Computed properties of Sr2In2O2Te3 (C2/m)

This crystal was built from Sr2Bi2O2Te3 (C2/m; itself a constructed crystal) by replacing Bi by In.

Method
The DFT code relaxed the cell in r2SCAN, with the DFT code's soft PAW datasets, plane waves to 500 eV, Gaussian smearing of 0.02 eV. A copy was also relaxed with the hybrid HSE06 and PBEsol.

Computing times, on virtual CPUs of a shared AMD EPYC server
Method | k-points | One run
r2SCAN | 6×6×6 | 1.9 min on 1 CPU
PBEsol | 6×6×6 | 97 s on 1 CPU
r2SCAN+D4 | 6×6×6 | 56 s on 1 CPU
HSE06 | 4×4×4 | 62 s on 2 CPUs
HISS | 4×4×4 | 63 s on 2 CPUs
One run is the wall time to compute the 9-atom cell from scratch, at fixed geometry with those k-points, plus any analysis of its bands, orbitals and charges, which differs between methods. Semilocal runs correct the energies, forces and stresses of HSE06 and HISS for a coarse k-mesh, and a single run's time leaves them out.

Spin-orbit coupling is left out of the properties listed below, though the crystal holds Te. The HSE06 k-mesh is coarse, which can put its gap about 0.05 eV off.

Structure
data_Sr2In2O2Te3
_symmetry_space_group_name_H-M 'C2/m'
_symmetry_Int_Tables_number 12
_cell_length_a 14.108
_cell_length_b 4.236
_cell_length_c 9.113
_cell_angle_alpha 90
_cell_angle_beta 120.35
_cell_angle_gamma 90
loop_
_atom_site_label
_atom_site_fract_x
_atom_site_fract_y
_atom_site_fract_z
O1 0.3155 0 0.6452
Sr1 0.1255 0 0.4191
Te1 0 0 0
Te2 0.353 0 0.2291
In1 0.6786 0 0.1225

Sr has 3 O at 2.42 to 2.45 and 1 Te at 3.30 Å; In has 1 O at 2.08 and 5 Te at 3.00 to 3.04 Å.

Properties
Band gap (eV): r2SCAN gives 0.85, HSE06 gives 1.17, PBEsol gives 0.53
Formation energy (eV/atom): r2SCAN gives −1.585, HSE06 gives −1.465, PBEsol gives −1.400
Volume per atom (Å³): r2SCAN gives 26.11, HSE06 gives 26.08, PBEsol gives 25.27
Bulk modulus (GPa): HSE06 gives 37, PBEsol gives 40
Harmonic-mean electron mass (m_e): r2SCAN gives 0.982, PBEsol gives 1.054
Harmonic-mean hole mass (m_e): r2SCAN gives 0.34, PBEsol gives 0.30

In r2SCAN the gap is indirect; the valence edge is mainly Te p; the conduction edge is mainly In s and Te p.

Stability
At 0 K, r2SCAN finds no imaginary vibration at the zone centre.